Relaxed surfaces of YSF (P63/mmc)

Miller indices refer to the conventional cell with roughly a = 4.0 Å, c = 16.6 Å. A slab's termination, or an adsorbate's site, needn't be the most stable one. Unless it was free, the lattice is the bulk crystal's, which may come from another functional.

A (10-10) slab (12 F, 12 S and 12 Y atoms), relaxed in r2SCAN with the first 12 atoms held:
36
Lattice="4.04 0 0 0 16.7804 0 0 0 26.9626" pbc="T T F"
F 2.02 4.195 12.315
S 2.02 9.835 12.315
Y 2.02 12.585 12.315
S 2.02 15.336 12.315
Y 0 0 13.481
F 0 4.195 13.481
Y 0 8.39 13.481
F 0 12.585 13.481
S 2.02 1.445 14.648
Y 2.02 4.195 14.648
S 2.02 6.945 14.648
F 2.02 12.585 14.648
F 2.02 12.585 7.688
S 0 9.819 8.796
Y 0 12.585 8.823
S 0 15.352 8.796
F 2.02 4.195 9.953
Y 2.02 8.603 9.985
F 2.02 12.585 10.046
Y 2.02 16.568 9.985
S 0 1.42 11.079
S 0 6.97 11.079
Y 0 4.195 11.176
F 0 12.585 11.168
F 0 4.195 15.794
Y 0 12.585 15.787
S 0 9.81 15.884
S 0 15.36 15.884
F 2.02 4.195 16.917
Y 2.02 0.213 16.977
Y 2.02 8.177 16.977
F 2.02 12.585 17.009
Y 0 4.195 18.14
S 0 1.429 18.166
S 0 6.961 18.166
F 2.02 4.195 19.275

A (0001) slab (8 F, 8 S and 8 Y atoms), relaxed in r2SCAN with the first 10 atoms held:
24
Lattice="4.04 0 0 0 6.9976 0 0 0 32.0804" pbc="T T F"
S 2.02 1.166 13.29
S 0 4.665 13.29
F 0 0 16.04
Y 2.02 1.166 16.04
F 0 2.333 16.04
F 2.02 3.499 16.04
Y 0 4.665 16.04
F 2.02 5.831 16.04
S 2.02 1.166 18.79
S 0 4.665 18.79
F 2.02 2.687 7.395
F 0 0.378 7.841
Y 2.02 1.031 8.45
S 0 2.255 10.327
S 2.02 5.889 10.404
Y 2.02 3.529 11.801
Y 0 6.977 11.895
Y 2.02 3.478 20.186
Y 0 0.03 20.279
S 0 2.39 21.677
S 2.02 5.754 21.753
Y 0 4.529 23.63
F 2.02 3.877 24.239
F 0 6.186 24.685

A (20-21) slab (24 F, 24 S and 24 Y atoms), relaxed in r2SCAN with the first 31 atoms held:
72
Lattice="4.04 0 0 2.02 33.7427 0 0 0 28.0645" pbc="T T F"
S 2.02 0.591 12.01
F 4.04 11.792 12.005
Y 2.02 3.326 12.295
S 2.02 25.867 12.3
Y 4.04 15.964 12.44
S 2.02 6.061 12.58
Y 2.02 28.603 12.585
F 4.04 20.137 12.875
S 2.02 31.338 12.87
F 2.02 11.671 13.165
Y 4.04 24.309 13.31
F 4.04 3.205 13.455
S 2.02 17.28 13.749
F 4.04 28.482 13.745
S 4.04 8.815 14.039
Y 2.02 20.016 14.035
Y 4.04 32.654 14.18
Y 4.04 11.55 14.325
S 2.02 22.751 14.32
F 2.02 3.084 14.615
S 4.04 14.285 14.61
F 2.02 28.361 14.905
Y 2.02 7.257 15.05
F 4.04 19.895 15.195
S 4.04 0.228 15.489
F 2.02 11.429 15.485
Y 4.04 2.963 15.775
S 4.04 25.504 15.779
Y 2.02 15.602 15.92
S 4.04 5.699 16.06
Y 4.04 28.24 16.065
S 4.04 15.351 7.659
F 2.02 29.045 8.122
S 4.04 26.313 8.833
Y 2.02 16.174 8.954
Y 4.04 29.025 9.178
S 4.04 31.843 9.298
F 2.02 20.499 9.421
F 4.04 11.908 9.667
Y 2.02 24.9 9.848
S 4.04 17.709 10.409
F 2.02 29.398 10.494
S 2.02 9.095 10.559
Y 4.04 20.379 10.604
Y 2.02 32.793 10.668
Y 2.02 11.893 10.768
S 4.04 23.212 10.756
F 4.04 3.477 11.105
S 2.02 14.573 11.226
F 4.04 28.434 11.381
Y 4.04 7.797 11.587
F 2.02 20.508 11.798
F 2.02 19.426 16.258
S 4.04 31.004 16.444
F 4.04 10.587 16.469
Y 2.02 23.705 16.74
F 2.02 2.554 16.991
S 4.04 16.65 17.309
F 2.02 28.167 17.275
Y 4.04 19.469 17.458
Y 2.02 10.652 17.626
S 4.04 22.303 17.711
Y 2.02 32.471 17.661
S 2.02 8.076 17.809
F 4.04 3.589 18.056
Y 4.04 6.112 18.634
F 2.02 19.443 18.614
F 4.04 11.117 18.75
S 4.04 33.601 18.978
Y 2.02 2.576 19.241
S 2.02 5.201 20.03
F 4.04 2.278 20.149

A (10-11) slab (24 F, 24 S and 24 Y atoms), relaxed in r2SCAN with the first 26 atoms held:
72
Lattice="8.0801 0 0 2.02 17.1413 0 0 0 25.5754" pbc="T T F"
Y 4.04 16.427 11.075
Y 8.08 16.427 11.075
F 2.02 12.082 11.361
F 6.06 12.082 11.361
F 2.02 3.393 11.931
F 6.06 3.393 11.931
S 4.04 9.152 11.941
S 8.08 9.152 11.941
S 4.04 0.462 12.512
S 8.08 0.462 12.512
Y 4.04 11.844 12.502
Y 8.08 11.844 12.502
Y 2.02 7.499 12.788
Y 6.06 7.499 12.788
Y 4.04 3.154 13.073
Y 8.08 3.154 13.073
S 4.04 14.537 13.064
S 8.08 14.537 13.064
S 4.04 5.847 13.634
S 8.08 5.847 13.634
F 2.02 11.606 13.644
F 6.06 11.606 13.644
F 2.02 2.916 14.215
F 6.06 2.916 14.215
Y 2.02 15.713 14.5
Y 6.06 15.713 14.5
F 3.976 12.868 8.031
F 8.143 12.867 8.034
Y 8.082 0.327 8.113
S 2.022 9.815 8.283
S 6.058 9.846 8.318
F 8.077 4.072 8.508
F 4.04 4.183 8.55
S 6.038 1.296 9.144
Y 2.021 12.379 9.077
Y 6.058 12.5 9.129
S 2.039 1.3 9.155
Y 4.052 8.498 9.393
Y 8.067 8.507 9.395
S 2.021 15.305 9.502
Y 2.027 3.973 9.733
Y 6.055 3.965 9.73
S 6.057 15.106 9.843
S 2.015 6.699 10.113
S 6.064 6.693 10.112
F 4.039 11.865 10.197
F 8.081 11.862 10.2
F 4.04 3.904 10.904
F 8.08 3.963 10.902
F 8.08 11.035 14.673
F 4.04 11.095 14.671
F 4.041 3.134 15.378
F 8.079 3.136 15.375
S 2.017 8.305 15.463
S 6.065 8.299 15.463
S 4.043 17.033 15.733
Y 2.025 11.033 15.846
Y 6.053 11.025 15.842
S 8.079 16.835 16.073
Y 4.028 6.501 16.182
Y 8.093 6.492 16.18
Y 2.022 2.498 16.446
S 2.042 13.703 16.432
S 6.041 13.699 16.421
Y 6.059 2.619 16.498
F 4.04 10.815 17.025
F 8.083 10.927 17.067
S 2.022 5.153 17.257
S 6.058 5.183 17.292
F 4.104 2.131 17.544
F 8.017 2.131 17.541
Y 8.079 14.671 17.463
